Relaxed structures from a DFT study of an In dangling bond (backed by two P and one O) near the interface of HfO2 on In-terminated InP(001)

They can include metastable forms and reference structures, such as a clean host or a free molecule. Learned potentials proposed many of the starting structures, and made any amorphous part.

A reaction's end (H3Hf40In48O91P40, charge +1), relaxed in r2SCAN:
222
Lattice="11.8136 0 0 0 11.8136 0 -0.8021 0.7051 27.9106" pbc="T T T"
H 9.353 10.54 0.131
O 1.322 1.659 0.236
In 9.142 5.589 0.157
In 5.299 9.289 0.247
In 0.013 8.694 0.377
In 8.65 0.324 0.656
In 11.592 3.212 0.8
In 2.746 0.157 1.126
P 7.162 4.517 1.499
P 4.035 7.575 1.633
P 1.366 4.912 1.704
P 10.03 7.479 1.66
P 4.312 1.943 1.848
P 6.948 10.571 1.774
P 1.067 10.385 1.991
P 10.055 1.746 2.146
In 5.653 6.079 3.002
In 8.483 9.027 3.133
In 5.6 0.237 3.339
In 2.656 3.36 3.253
In 11.549 6.094 3.263
In 8.426 3.238 3.366
In 2.68 8.933 3.356
In 11.497 0.155 3.486
P 7.05 7.528 4.618
P 1.256 1.724 4.716
P 4.218 4.733 4.694
P 9.949 10.43 4.736
P 7.057 1.682 4.826
P 10.01 4.673 4.751
P 1.146 7.552 4.809
P 4.101 10.535 4.755
In 2.64 0.212 6.247
In 11.498 3.139 6.187
In 5.569 3.201 6.231
In 2.689 6.107 6.229
In 8.516 6.128 6.213
In 5.611 9.017 6.17
In 8.554 11.969 6.234
In 11.478 9.046 6.251
P 1.161 4.632 7.647
P 10.052 1.631 7.68
P 4.106 1.714 7.69
P 7.056 4.646 7.714
P 4.127 7.597 7.707
P 10 7.572 7.696
P 7.086 10.473 7.672
P 1.137 10.551 7.698
In 8.553 3.12 9.129
In 11.502 6.101 9.146
In 5.606 12.001 9.075
In 2.607 3.183 9.156
In 5.569 6.108 9.215
In 8.556 9.027 9.205
In 2.605 9.056 9.173
In 11.491 11.986 9.237
P 7.078 1.612 10.583
P 1.151 1.726 10.648
P 10.029 4.602 10.582
P 4.125 10.569 10.556
P 4.013 4.676 10.679
P 1.118 7.586 10.657
P 7.084 7.554 10.675
P 10.071 10.43 10.714
In 5.527 3.092 11.966
In 5.576 9.099 12.037
In 2.673 12.051 12.026
In -0.264 3.268 12.131
In 8.57 6.018 12.112
In 8.535 11.914 12.075
In 2.508 6.144 12.233
In -0.34 8.918 12.319
P 10 1.696 13.429
P 6.984 4.522 13.441
P 1.31 10.544 13.511
P 4.152 1.656 13.591
P 4.094 7.721 13.552
P 7.028 10.499 13.587
P 9.981 7.335 13.74
P 0.943 4.787 13.783
In 2.82 3.441 14.742
In 11.361 11.88 14.695
In 8.316 2.908 14.844
In 5.612 6.135 14.79
In 8.398 8.889 14.993
In 2.955 9.392 15.097
In 5.758 12.121 15.075
O 10.177 10.2 15.168
O 3.981 5.076 15.6
In 11.012 6.008 15.777
O 7.223 1.501 15.931
O 9.495 4.327 15.887
O 7.088 7.171 15.882
O 4.463 10.635 16.022
H 2.131 8.953 16.541
O -0.399 7.945 16.727
O 2.5 3.084 16.798
O -0.189 11.831 16.76
Hf 10.709 9.867 17.043
O 0.944 5.651 17.138
O 8.613 9.052 17.152
Hf 3.118 5.115 17.429
O 5.053 1.164 17.596
O 6.987 3.631 17.691
Hf 8.92 4.098 17.783
O 6.812 11.246 17.772
O 9.106 2.055 17.906
O 10.252 5.773 17.931
O 2.987 7.12 17.852
Hf 7.18 7.404 17.864
O -0.04 2.826 17.964
Hf 4.83 10.865 17.952
Hf 7.099 1.527 18.134
Hf 3.382 2.022 18.233
Hf 0.968 7.556 18.227
O 5.81 8.811 18.255
O 0.578 9.551 18.348
O 9.748 11.137 18.315
Hf 10.922 1.086 18.371
O 4.383 3.859 18.35
O 5.46 6.314 18.361
O 2.921 11.788 18.422
Hf 0.062 4.555 18.803
O 7.835 5.607 18.937
Hf 8.101 10.185 19.003
O 2.033 4.855 19.214
Hf 5.978 4.562 19.433
Hf 4.242 7.671 19.413
O 8.494 7.986 19.394
O 3.979 9.781 19.535
O 9.917 4.149 19.602
O 0.446 11.903 19.619
Hf 1.866 10.442 19.67
O 6.292 2.585 19.837
O -0.218 6.868 19.893
O 7.718 12.269 19.887
Hf 9.508 6.337 20.006
O 2.137 8.19 19.953
O 3.07 2.478 20.155
O 10.385 1.491 20.509
O 4.14 5.62 20.508
O 6.786 9.812 20.607
O 9.496 10.129 20.597
O 4.992 12.111 20.659
O 0.301 4.059 20.796
Hf 2.308 4.296 21.162
Hf 10.95 11.471 21.235
Hf 6.759 1.394 21.389
O 4.849 8.002 21.381
O 0.534 9.893 21.354
Hf 4.965 10.222 21.424
Hf 10.235 3.284 21.464
O 6.485 4.987 21.48
O 2.819 11.089 21.499
O 9.295 5.213 21.728
Hf 0.974 7.794 21.702
Hf 3.371 1.255 21.752
O 8.231 2.731 22.052
Hf 8.196 9.87 22.089
O 1.96 2.669 22.321
Hf 5.007 6.135 22.316
O 1.807 5.981 22.36
O 4.994 2.092 22.527
O 8.212 7.949 22.477
O 6.71 11.39 22.595
O 0.414 12.253 22.627
O 9.661 11.198 22.83
O -0.48 7.728 22.945
O 2.289 8.756 22.98
O 3.894 4.529 23.071
Hf 7.851 4.603 23.141
O -0.634 3.355 23.261
Hf 1.621 10.682 23.267
O 4.603 10.194 23.414
O 2.729 0.754 23.765
O 6.523 6.067 23.844
Hf 0.754 2.049 23.91
O 4.029 6.797 24.113
O 8.035 9.82 24.231
O 6.532 3.283 24.311
O 9.088 5.931 24.305
Hf 4.59 2.996 24.386
Hf 2.219 5.66 24.382
O -0.061 10.021 24.362
Hf 8.044 7.728 24.463
O 8.938 3.417 24.607
Hf 6.246 10.859 24.597
O 2.151 3.581 24.685
O 10.853 0.838 24.799
O 0.173 5.873 24.807
O 5.99 8.476 24.761
Hf 3.723 8.801 24.762
Hf 9.86 10.77 24.76
O 5.253 0.906 24.943
Hf -0.123 8.014 24.902
O 2.453 10.364 25.127
Hf 10.408 4.657 25.176
O 1.958 7.583 25.259
O 7.96 11.999 25.257
O 9.79 8.561 25.381
Hf 7.755 2.121 25.566
Hf 5.495 6.549 25.692
Hf 3.411 12.082 25.774
O 1.425 1.201 25.947
O -0.108 3.191 25.866
O 4.947 4.629 25.936
O 4.835 10.429 26.096
O 3.712 2.383 26.378
O 7.347 6.868 26.374
O 4.167 7.765 26.635
Hf -0.642 1.274 26.662
Hf 1.855 3.262 26.671
O 2.231 5.212 26.703
O 10.441 11.06 26.917
O 9.342 1.953 26.952
O 9.821 5.045 27.139
O 0.26 8.193 27.063
O 6.7 2.309 27.275
H 9.512 11.206 27.426
In 2.081 7.169 27.482
O 3.152 11.598 27.748
In 5.089 3.528 27.799

A reaction's end (H3Hf40In48O91P40, charge +1), relaxed in r2SCAN:
222
Lattice="11.8136 0 0 0 11.8136 0 -0.8021 0.7051 27.9106" pbc="T T T"
In 9.157 5.579 0.136
O 1.298 1.624 0.249
In 5.34 9.294 0.22
In 11.747 8.783 0.258
In 8.695 0.59 0.651
In 11.663 3.256 0.766
In 2.746 0.154 1.123
P 7.176 4.532 1.492
P 10.088 7.464 1.634
P 4.088 7.595 1.619
P 7.187 10.576 1.597
P 1.446 4.932 1.701
P 4.34 1.93 1.83
P 1.081 10.367 1.97
P 10.163 1.833 2.201
In 5.705 6.107 2.994
In 8.597 9.015 3.109
In 5.76 0.24 3.216
In 11.623 6.128 3.24
In 2.721 3.368 3.252
In 2.728 8.955 3.327
In 8.468 3.303 3.377
In 11.576 0.15 3.481
P 7.108 7.565 4.593
P 1.313 1.744 4.708
P 10.077 4.718 4.743
P 4.274 4.755 4.687
P 10.004 10.449 4.73
P 4.216 10.567 4.659
P 7.117 1.694 4.792
P 1.21 7.576 4.801
In 5.663 9.045 6.142
In 2.74 0.226 6.192
In 8.602 0.173 6.224
In 5.622 3.208 6.209
In 11.547 3.158 6.177
In 2.739 6.122 6.222
In 8.571 6.164 6.201
In 11.538 9.065 6.244
P 1.206 4.65 7.639
P 10.099 1.647 7.667
P 4.162 1.727 7.675
P 7.11 4.662 7.687
P 4.181 7.622 7.686
P 10.053 7.599 7.691
P 7.13 10.492 7.661
P 1.217 10.577 7.66
In 8.596 3.134 9.118
In 2.65 3.191 9.141
In 11.542 6.114 9.143
In 5.65 12.012 9.074
In 5.616 6.12 9.192
In 8.597 9.044 9.199
In 2.651 9.07 9.159
In -0.264 11.995 9.21
P 7.12 1.628 10.577
P 1.189 1.738 10.635
P 10.064 4.615 10.577
P 1.157 7.604 10.647
P 4.162 10.582 10.553
P 4.056 4.689 10.658
P 7.122 7.565 10.663
P 10.116 10.448 10.699
In 5.558 3.102 11.958
In 5.607 9.102 12.03
In 2.701 12.06 12.023
In -0.231 3.273 12.126
In 8.595 6.022 12.11
In 8.574 11.924 12.071
In 2.541 6.149 12.219
In -0.311 8.928 12.314
P 10.029 1.706 13.436
P 7.005 4.53 13.444
P 4.12 7.726 13.544
P 1.329 10.56 13.509
P 4.179 1.667 13.585
P 7.056 10.507 13.579
P 10 7.343 13.739
P 0.971 4.8 13.77
In 2.839 3.447 14.738
In 11.377 11.881 14.711
In 8.328 2.904 14.846
In 5.618 6.132 14.798
In 8.406 8.888 14.997
In 2.966 9.39 15.089
In 5.769 12.114 15.073
O 10.189 10.201 15.173
O 3.982 5.086 15.614
In 10.998 6.012 15.791
O 7.221 1.505 15.934
O 9.494 4.329 15.899
O 7.092 7.17 15.887
O 4.461 10.643 16.023
H 2.124 8.942 16.519
O -0.42 7.943 16.744
O 2.487 3.086 16.79
O -0.197 11.835 16.778
O 0.919 5.645 17.146
Hf 10.697 9.871 17.055
O 8.6 9.057 17.154
Hf 3.091 5.114 17.433
O 5.033 1.171 17.607
O 6.965 3.637 17.693
Hf 8.897 4.105 17.792
O 6.793 11.253 17.775
O 9.091 2.064 17.918
O 10.232 5.775 17.949
O 2.961 7.119 17.857
Hf 7.165 7.41 17.869
O -0.036 2.815 17.992
Hf 4.811 10.872 17.959
Hf 7.082 1.532 18.138
Hf 3.356 2.022 18.237
Hf 0.944 7.551 18.245
O 5.795 8.818 18.259
O 9.724 11.144 18.312
Hf 10.905 1.083 18.393
O 4.355 3.862 18.359
O 5.442 6.32 18.361
O 0.568 9.549 18.352
O 2.9 11.789 18.43
Hf 0.037 4.551 18.817
O 7.814 5.612 18.947
Hf 8.08 10.19 19.011
O 2.006 4.859 19.227
Hf 5.952 4.565 19.436
Hf 4.22 7.672 19.416
O 8.478 7.992 19.397
O 3.959 9.781 19.54
O 9.893 4.14 19.61
O 0.424 11.898 19.639
Hf 1.844 10.44 19.685
O 6.273 2.589 19.841
O -0.243 6.872 19.91
O 7.696 12.272 19.89
Hf 9.481 6.341 20.021
O 2.116 8.189 19.964
O 3.041 2.479 20.16
O 10.365 1.489 20.531
O 4.116 5.629 20.504
O 6.777 9.816 20.619
O 9.482 10.143 20.599
O 4.968 12.106 20.66
O 0.269 4.064 20.816
Hf 2.278 4.292 21.177
Hf 10.927 11.469 21.271
Hf 6.727 1.388 21.389
O 4.834 8.003 21.382
O 0.51 9.889 21.369
Hf 4.952 10.22 21.429
Hf 10.207 3.285 21.473
O 6.452 4.979 21.482
O 2.794 11.083 21.514
O 9.259 5.201 21.729
Hf 0.943 7.789 21.713
Hf 3.329 1.248 21.753
O 8.203 2.72 22.065
Hf 8.198 9.877 22.103
O 1.916 2.659 22.327
Hf 4.978 6.137 22.312
O 1.78 5.98 22.37
O 4.955 2.079 22.525
O 8.225 7.945 22.462
O 6.696 11.386 22.605
O 0.405 12.251 22.654
O 9.655 11.188 22.863
O -0.505 7.709 22.956
O 2.263 8.751 22.996
O 3.849 4.525 23.056
Hf 7.812 4.586 23.144
O 11.129 3.365 23.298
Hf 1.595 10.671 23.29
O 4.579 10.197 23.416
O 2.729 0.776 23.788
O 6.504 6.077 23.83
Hf 0.712 2.035 23.942
O 4.008 6.798 24.102
O 8.034 9.796 24.238
O 6.459 3.302 24.279
O 9.062 5.896 24.294
Hf 4.518 2.989 24.366
Hf 2.195 5.654 24.393
Hf 8.043 7.704 24.441
O -0.081 10.002 24.366
Hf 6.246 10.826 24.6
O 8.864 3.385 24.651
O 2.104 3.573 24.687
O 5.977 8.478 24.749
O 10.813 0.855 24.808
O 0.153 5.857 24.813
Hf 3.698 8.799 24.759
Hf 9.84 10.754 24.838
Hf -0.137 8 24.917
O 5.283 0.925 24.979
Hf 10.393 4.61 25.142
O 2.436 10.365 25.14
O 1.946 7.567 25.271
O 7.915 11.968 25.278
O 9.774 8.518 25.401
Hf 7.627 2.093 25.526
Hf 5.478 6.557 25.676
Hf 3.41 12.084 25.78
O -0.156 3.169 25.903
O 4.879 4.65 25.905
O 1.387 1.173 25.962
O 4.814 10.425 26.079
O 3.671 2.382 26.362
O 7.333 6.861 26.367
O 4.158 7.767 26.627
Hf -0.7 1.169 26.695
Hf 1.802 3.24 26.675
O 2.2 5.191 26.724
O 10.437 11.062 26.876
O 9.233 1.856 26.975
H 7.455 9.228 26.981
O 9.825 5.03 27.13
O 0.244 8.192 27.068
H 7.588 9.919 27.232
O 6.657 2.43 27.268
In 2.056 7.166 27.494
In 5.011 3.599 27.776
O 3.196 11.616 27.765

A reaction's end (H3Hf40In48O91P40, charge +1), relaxed in r2SCAN:
222
Lattice="11.8136 0 0 0 11.8136 0 -0.8021 0.7051 27.9106" pbc="T T T"
O 1.304 1.625 0.228
In 9.142 5.608 0.163
In 11.735 8.788 0.236
In 5.274 9.294 0.276
In 8.59 0.297 0.698
In 11.545 3.158 0.743
In 2.714 0.147 1.15
P 7.157 4.53 1.504
P 10.034 7.519 1.626
P 4.018 7.56 1.635
P 1.324 4.87 1.67
P 6.914 10.551 1.833
P 4.291 1.934 1.859
P 1.036 10.36 1.98
P 10.034 1.708 2.14
In 5.642 6.076 3.008
In 8.481 9.004 3.148
In 2.628 3.356 3.245
In 11.541 6.108 3.219
In 2.646 8.923 3.344
In 5.57 0.238 3.373
In 8.418 3.226 3.357
In 11.498 0.13 3.483
P 7.035 7.518 4.629
P 1.236 1.72 4.715
P 4.196 4.726 4.688
P 10.004 4.677 4.723
P 9.937 10.424 4.744
P 7.046 1.685 4.833
P 1.128 7.535 4.804
P 4.067 10.522 4.761
In 2.617 0.208 6.249
In 11.482 3.144 6.176
In 5.55 3.201 6.23
In 2.674 6.1 6.226
In 8.508 6.112 6.207
In 5.593 9.015 6.169
In 11.464 9.033 6.249
In 8.543 11.966 6.237
P 1.147 4.625 7.646
P 10.041 1.632 7.676
P 4.091 1.708 7.688
P 7.043 4.64 7.713
P 4.113 7.59 7.706
P 9.987 7.56 7.694
P 1.121 10.541 7.699
P 7.073 10.468 7.672
In 8.54 3.115 9.127
In 11.491 6.095 9.145
In 5.593 11.997 9.074
In 2.594 3.177 9.155
In 5.558 6.104 9.212
In 8.544 9.019 9.2
In 2.594 9.05 9.171
In 11.478 11.983 9.232
P 7.067 1.607 10.582
P 1.139 1.719 10.648
P 10.018 4.596 10.581
P 4.113 10.563 10.555
P 4.002 4.671 10.677
P 7.073 7.548 10.675
P 1.107 7.58 10.657
P 10.06 10.424 10.709
In 5.519 3.091 11.964
In 5.566 9.095 12.034
In 2.662 12.043 12.025
In -0.276 3.262 12.129
In 8.562 6.013 12.111
In 8.527 11.909 12.069
In 2.499 6.14 12.232
In -0.35 8.915 12.316
P 9.989 1.69 13.427
P 6.978 4.516 13.443
P 1.3 10.539 13.516
P 4.144 1.65 13.587
P 4.086 7.717 13.553
P 7.022 10.495 13.582
P 9.971 7.333 13.739
P 0.934 4.78 13.781
In 2.812 3.433 14.737
In 11.35 11.876 14.697
In 8.308 2.901 14.845
In 5.608 6.135 14.787
In 8.389 8.888 14.994
In 2.954 9.392 15.097
In 5.759 12.124 15.065
O 10.162 10.2 15.173
O 3.978 5.068 15.59
In 11.012 6.004 15.768
O 7.221 1.492 15.94
O 9.492 4.319 15.885
O 7.08 7.177 15.882
O 4.474 10.63 16.018
H 2.143 8.966 16.554
O -0.398 7.945 16.718
O 2.499 3.078 16.795
O -0.204 11.828 16.763
Hf 10.696 9.861 17.047
O 0.946 5.649 17.132
O 8.61 9.047 17.161
Hf 3.121 5.109 17.419
O 5.058 1.16 17.604
O 6.991 3.626 17.697
Hf 8.924 4.093 17.781
O 2.993 7.114 17.838
O 6.816 11.243 17.801
O 9.104 2.049 17.914
O 10.255 5.769 17.92
Hf 7.189 7.408 17.863
Hf 4.835 10.864 17.947
O -0.048 2.823 17.962
Hf 7.101 1.523 18.149
Hf 3.385 2.021 18.233
Hf 0.974 7.557 18.212
O 4.39 3.857 18.341
O 5.821 8.811 18.276
O 0.57 9.551 18.346
O 9.748 11.127 18.335
Hf 10.92 1.081 18.377
O 5.465 6.313 18.35
O 2.926 11.786 18.417
Hf 0.066 4.554 18.796
O 7.842 5.613 18.926
Hf 8.103 10.182 19.039
O 2.04 4.839 19.204
Hf 5.982 4.564 19.426
Hf 4.244 7.663 19.402
O 8.5 7.992 19.407
O 3.981 9.78 19.531
O 9.92 4.153 19.602
O 0.45 11.907 19.621
Hf 1.86 10.443 19.659
O 6.29 2.589 19.846
O -0.206 6.862 19.873
O 2.144 8.187 19.938
O 7.727 12.278 19.91
Hf 9.523 6.341 19.99
O 3.084 2.475 20.156
O 10.394 1.496 20.524
O 4.145 5.615 20.502
O 9.494 10.142 20.631
O 6.796 9.839 20.656
O 5.012 12.109 20.689
O 0.305 4.066 20.792
Hf 2.309 4.295 21.155
O 0.548 9.892 21.347
Hf 10.961 11.476 21.252
Hf 6.767 1.41 21.406
O 4.853 7.999 21.366
Hf 4.951 10.205 21.405
Hf 10.24 3.291 21.466
O 6.495 5.007 21.474
O 2.83 11.095 21.483
O 9.303 5.241 21.721
Hf 0.992 7.787 21.697
Hf 3.386 1.262 21.759
O 8.233 2.76 22.054
Hf 8.213 9.932 22.148
O 1.969 2.674 22.318
Hf 5.01 6.139 22.311
O 1.833 5.977 22.358
O 5.005 2.108 22.541
O 8.219 8.014 22.527
O 0.441 12.25 22.629
O 6.747 11.442 22.666
O -0.466 7.697 22.928
O 9.69 11.229 22.862
O 2.303 8.745 22.975
O 3.911 4.536 23.087
Hf 7.865 4.65 23.126
Hf 1.66 10.683 23.243
O -0.623 3.368 23.256
O 4.59 10.18 23.402
O 2.747 0.758 23.761
O 6.534 6.101 23.838
Hf 0.76 2.052 23.918
O 4.047 6.81 24.107
O 6.531 3.314 24.344
O 9.109 5.963 24.307
O 8.074 9.882 24.326
O -0.012 9.969 24.303
Hf 4.584 2.986 24.403
Hf 2.261 5.638 24.385
Hf 8.074 7.762 24.497
O 8.942 3.46 24.571
Hf 6.187 10.791 24.588
O 2.193 3.564 24.688
O 10.858 0.867 24.765
O 0.205 5.855 24.787
O 6 8.527 24.767
Hf 3.699 8.79 24.791
Hf 10.008 10.728 24.794
Hf -0.09 7.962 24.892
O 5.237 0.88 24.956
O 2.448 10.368 25.122
Hf 10.433 4.658 25.167
O 1.973 7.568 25.265
O 9.84 8.547 25.392
O 7.922 12.022 25.439
Hf 7.775 2.25 25.621
Hf 5.501 6.553 25.687
Hf 3.399 12.086 25.791
O 1.421 1.205 25.933
O -0.082 3.21 25.854
O 4.934 4.647 25.947
O 4.807 10.419 26.118
O 3.715 2.382 26.397
O 7.348 6.889 26.376
H 8.06 11.714 26.411
O 4.171 7.752 26.631
Hf -0.653 1.208 26.661
Hf 1.839 3.251 26.681
O 2.227 5.205 26.697
O 10.575 11.078 26.806
O 9.377 2.06 26.92
O 9.804 5.059 27.116
O 0.241 8.183 27.052
O 6.717 2.39 27.309
In 2.034 7.145 27.513
H 8.284 11.382 27.646
In 5.053 3.558 27.823
O 3.135 11.603 27.765

A reaction's end (H3Hf40In48O91P40, charge +1), relaxed in r2SCAN:
222
Lattice="11.8136 0 0 0 11.8136 0 -0.8021 0.7051 27.9106" pbc="T T T"
In 9.16 5.565 0.139
O 1.349 1.608 0.225
In 5.224 9.148 0.166
In 11.701 8.794 0.258
In 11.54 3.103 0.751
In 8.293 0.189 0.863
In 2.772 0.114 1.142
P 7.163 4.521 1.498
P 10.02 7.484 1.627
P 1.3 4.825 1.678
P 3.969 7.517 1.653
P 4.319 1.922 1.848
P 6.758 10.368 1.899
P 1.044 10.369 1.966
P 9.949 1.666 2.087
In 5.622 6.043 3.005
In 2.624 3.317 3.241
In 11.53 6.08 3.225
In 8.476 8.941 3.175
In 2.62 8.913 3.349
In 11.456 0.135 3.438
In 5.529 0.212 3.402
In 8.428 3.218 3.358
P 7.011 7.473 4.646
P 1.21 1.693 4.701
P 4.184 4.693 4.688
P 9.995 4.664 4.74
P 9.931 10.405 4.727
P 7.046 1.661 4.822
P 1.114 7.514 4.806
P 4.035 10.495 4.787
In 11.478 3.125 6.177
In 5.547 3.171 6.228
In 2.669 6.079 6.223
In 8.493 6.086 6.227
In 5.583 8.992 6.178
In 11.452 9.017 6.246
In 8.54 11.944 6.231
In 2.583 0.191 6.256
P 1.144 4.608 7.646
P 10.036 1.612 7.675
P 4.078 1.686 7.683
P 7.031 4.609 7.723
P 9.978 7.545 7.697
P 4.105 7.567 7.71
P 1.103 10.519 7.708
P 7.069 10.45 7.669
In 8.54 3.093 9.134
In 11.49 6.082 9.145
In 5.589 11.981 9.07
In 2.595 3.164 9.155
In 5.555 6.086 9.218
In 2.59 9.035 9.174
In 8.542 9.007 9.204
In 11.47 11.969 9.24
P 7.061 1.589 10.584
P 1.139 1.707 10.647
P 10.018 4.583 10.581
P 4.114 10.549 10.555
P 4 4.656 10.683
P 7.071 7.535 10.676
P 1.106 7.566 10.659
P 10.054 10.412 10.716
In 5.521 3.079 11.969
In 5.569 9.085 12.037
In 2.668 12.037 12.024
In -0.269 3.255 12.13
In 8.567 6.006 12.112
In 8.524 11.899 12.078
In 2.502 6.132 12.236
In -0.345 8.908 12.317
P 9.993 1.686 13.426
P 6.98 4.512 13.441
P 1.308 10.532 13.511
P 4.144 1.645 13.594
P 4.089 7.711 13.557
P 7.02 10.488 13.591
P 9.977 7.328 13.74
P 0.938 4.775 13.784
In 2.821 3.438 14.744
In 11.364 11.878 14.691
In 8.321 2.909 14.845
In 5.617 6.132 14.792
In 8.402 8.887 14.993
In 2.958 9.389 15.1
In 5.76 12.12 15.075
O 10.182 10.198 15.167
O 3.983 5.075 15.6
In 11.02 6.011 15.777
O 7.225 1.502 15.931
O 9.501 4.331 15.886
O 7.092 7.171 15.884
O 4.463 10.637 16.028
H 2.127 8.96 16.543
O -0.394 7.949 16.73
O 2.502 3.093 16.803
O -0.18 11.838 16.757
Hf 10.716 9.873 17.042
O 0.951 5.657 17.138
O 8.617 9.055 17.152
Hf 3.123 5.126 17.427
O 5.058 1.175 17.598
O 6.993 3.643 17.687
Hf 8.926 4.108 17.782
O 2.996 7.132 17.848
O 6.816 11.255 17.775
O 9.113 2.067 17.904
O 10.263 5.778 17.933
Hf 7.189 7.416 17.864
O -0.028 2.831 17.973
Hf 4.836 10.876 17.956
Hf 7.106 1.537 18.129
Hf 3.387 2.032 18.234
Hf 0.976 7.564 18.228
O 5.819 8.822 18.261
O 9.747 11.151 18.296
Hf 10.929 1.09 18.371
O 4.387 3.873 18.355
O 5.467 6.326 18.359
O 0.587 9.558 18.35
O 2.929 11.8 18.431
Hf 0.068 4.562 18.806
O 7.844 5.62 18.936
Hf 8.11 10.196 19.003
O 2.037 4.882 19.218
Hf 5.986 4.577 19.431
Hf 4.247 7.682 19.413
O 8.506 7.999 19.396
O 3.989 9.793 19.539
O 9.923 4.155 19.603
O 0.452 11.907 19.615
Hf 1.874 10.447 19.675
O 6.304 2.602 19.836
O -0.211 6.883 19.898
O 7.729 12.286 19.883
Hf 9.515 6.351 20.009
O 2.147 8.199 19.954
O 3.068 2.497 20.152
O 10.399 1.505 20.52
O 4.144 5.651 20.509
O 6.814 9.825 20.615
O 9.522 10.157 20.586
O 5.006 12.124 20.655
O 0.307 4.075 20.806
Hf 2.321 4.328 21.163
Hf 10.975 11.491 21.254
Hf 6.772 1.407 21.382
O 4.863 8.025 21.385
O 0.553 9.905 21.361
Hf 4.99 10.237 21.424
Hf 10.237 3.303 21.462
O 6.487 5.011 21.478
O 2.841 11.095 21.506
Hf 3.375 1.265 21.739
O 9.294 5.223 21.723
Hf 0.976 7.807 21.706
O 8.238 2.745 22.06
Hf 8.24 9.89 22.092
O 1.983 2.705 22.327
Hf 5.02 6.165 22.317
O 1.813 6.001 22.371
O 4.997 2.106 22.512
O 8.251 7.966 22.472
O 6.741 11.403 22.588
O 0.495 12.286 22.604
O 9.705 11.206 22.839
O -0.472 7.716 22.946
O 2.308 8.766 22.993
O 3.896 4.562 23.05
Hf 7.849 4.617 23.146
O -0.649 3.39 23.287
Hf 1.647 10.692 23.277
O 4.629 10.233 23.415
O 2.824 0.821 23.784
O 6.536 6.1 23.843
Hf 0.779 2.085 23.903
O 4.039 6.819 24.127
O 8.074 9.826 24.237
Hf 4.526 3.02 24.341
O 6.473 3.342 24.264
O 9.107 5.92 24.299
O -0.028 10.008 24.326
Hf 2.22 5.69 24.4
Hf 8.073 7.73 24.455
Hf 6.304 10.86 24.584
O 10.941 0.86 24.737
O 8.868 3.409 24.656
O 2.195 3.604 24.696
O 6.013 8.502 24.742
O 0.181 5.875 24.823
Hf 3.746 8.828 24.75
Hf 9.897 10.786 24.803
Hf -0.114 8.016 24.91
O 5.39 0.974 24.987
Hf 10.419 4.606 25.145
O 2.496 10.402 25.127
O 8.009 12.036 25.19
O 1.972 7.602 25.295
O 9.806 8.565 25.387
Hf 7.59 2.116 25.508
Hf 5.508 6.582 25.697
Hf 3.497 12.106 25.778
O 1.491 1.203 25.922
O -0.064 3.187 25.87
O 4.941 4.667 25.937
O 4.891 10.473 26.083
O 3.733 2.394 26.382
O 7.363 6.882 26.367
Hf -0.465 1.121 26.613
Hf 1.866 3.277 26.692
O 2.24 5.224 26.718
O 4.211 7.855 26.65
O 9.427 1.912 26.842
O 10.609 11.07 26.798
O 9.804 4.986 27.116
O 0.194 8.182 27.071
H 9.102 1.07 27.26
O 6.72 2.308 27.319
In 1.978 7.152 27.524
O 3.168 11.57 27.729
In 5.098 3.56 27.791
H 8.478 11.616 27.805
